Relaxed surfaces of CuPS (Pbcn)

Miller indices refer to the conventional cell with roughly a = 11.0 Å, b = 6.3 Å, c = 6.0 Å. A slab's termination, or an adsorbate's site, needn't be the most stable one. Unless it was free, the lattice is the bulk crystal's, which may come from another functional.

A (100) slab (8 Cu, 8 P and 8 S atoms), relaxed in r2SCAN:
24
Lattice="5.9628 0 0 0 6.2528 0 0 0 23.3066" pbc="T T F"
S 2.821 1.34 6.973
S 5.802 4.912 6.973
Cu 0.703 0.711 7.43
Cu 3.685 5.542 7.43
P 5.574 2.07 8.782
P 2.592 4.183 8.782
P 3.275 2.05 8.915
P 0.294 4.202 8.915
Cu 2.418 0.947 10.633
Cu 5.4 5.306 10.633
S 0.127 1.274 10.681
S 3.108 4.979 10.681
S 3.108 1.852 12.625
S 0.127 4.401 12.625
Cu 5.4 2.179 12.674
Cu 2.418 4.073 12.674
P 0.294 1.076 14.392
P 3.275 5.177 14.392
P 2.592 1.056 14.524
P 5.574 5.197 14.524
Cu 3.685 2.416 15.877
Cu 0.703 3.837 15.877
S 5.802 1.786 16.333
S 2.821 4.467 16.333

A (010) slab (16 Cu, 16 P and 16 S atoms), relaxed in r2SCAN:
48
Lattice="5.9628 0 0 0 11.1345 0 0 0 24.7332" pbc="T T F"
S 0.082 3.821 7.239
S 2.899 7.314 7.239
P 0.464 0.121 7.347
P 2.517 11.013 7.347
Cu 2.245 3.705 7.577
Cu 0.736 7.43 7.577
S 3.195 1.765 8.002
S 5.749 9.37 8.002
P 3.331 5.497 8.172
P 5.613 5.638 8.172
Cu 5.459 1.863 8.293
Cu 3.485 9.271 8.293
Cu 2.488 1.836 10.22
Cu 0.493 9.299 10.22
P 0.356 5.453 10.301
P 2.625 5.682 10.301
S 0.202 1.789 10.48
S 2.779 9.345 10.48
S 3.181 3.8 11.129
S 5.763 7.334 11.129
P 3.332 0.1 11.301
P 5.613 11.035 11.301
Cu 5.461 3.759 11.41
Cu 3.483 7.375 11.41
Cu 2.479 3.759 13.324
Cu 0.502 7.375 13.324
P 0.35 0.1 13.432
P 2.631 11.035 13.432
S 0.199 3.8 13.604
S 2.782 7.334 13.604
S 3.184 1.789 14.253
S 5.76 9.345 14.253
P 3.338 5.453 14.432
P 5.607 5.682 14.432
Cu 5.47 1.836 14.513
Cu 3.474 9.299 14.513
Cu 2.478 1.863 16.441
Cu 0.504 9.271 16.441
P 0.35 5.497 16.561
P 2.632 5.638 16.561
S 0.213 1.765 16.732
S 2.768 9.37 16.732
Cu 5.227 3.705 17.156
Cu 3.718 7.43 17.156
P 3.446 0.121 17.386
P 5.499 11.013 17.386
S 3.063 3.821 17.495
S 5.881 7.314 17.495

A (001) slab (16 Cu, 16 P and 16 S atoms), relaxed in r2SCAN:
48
Lattice="6.2528 0 0 0 11.1345 0 0 0 24.1238" pbc="T T F"
P 0.989 0.127 7.062
P 4.115 5.441 7.062
S 4.362 1.763 7.309
S 1.236 3.804 7.309
S 4.947 7.297 7.746
Cu 0.89 7.381 7.656
Cu 4.016 9.321 7.656
S 1.82 9.405 7.746
P 2.136 5.576 7.941
P 5.263 11.125 7.941
Cu 2.181 1.805 7.991
Cu 5.307 3.762 7.991
Cu 5.367 7.353 10.023
Cu 2.24 9.348 10.023
P 5.225 0.107 10.255
S 1.871 1.787 10.32
S 4.998 3.78 10.32
P 2.098 5.46 10.255
S 1.29 7.362 10.781
S 4.416 9.34 10.781
P 4.215 5.656 10.906
P 1.089 11.046 10.906
Cu 4.059 1.808 11.068
Cu 0.933 3.759 11.068
Cu 0.933 7.376 13.056
Cu 4.059 9.326 13.056
P 1.089 0.088 13.218
P 4.215 5.479 13.218
S 4.416 1.794 13.343
S 1.29 3.773 13.343
S 4.998 7.354 13.804
S 1.871 9.347 13.804
P 2.098 5.674 13.869
P 5.225 11.027 13.869
Cu 2.24 1.786 14.101
Cu 5.367 3.781 14.101
Cu 5.307 7.373 16.132
Cu 2.181 9.329 16.132
P 5.263 0.009 16.183
P 2.136 5.558 16.183
S 1.82 1.729 16.378
S 4.947 3.838 16.378
Cu 4.016 1.814 16.468
Cu 0.89 3.753 16.468
S 1.236 7.33 16.814
S 4.362 9.372 16.814
P 4.115 5.694 17.061
P 0.989 11.008 17.061
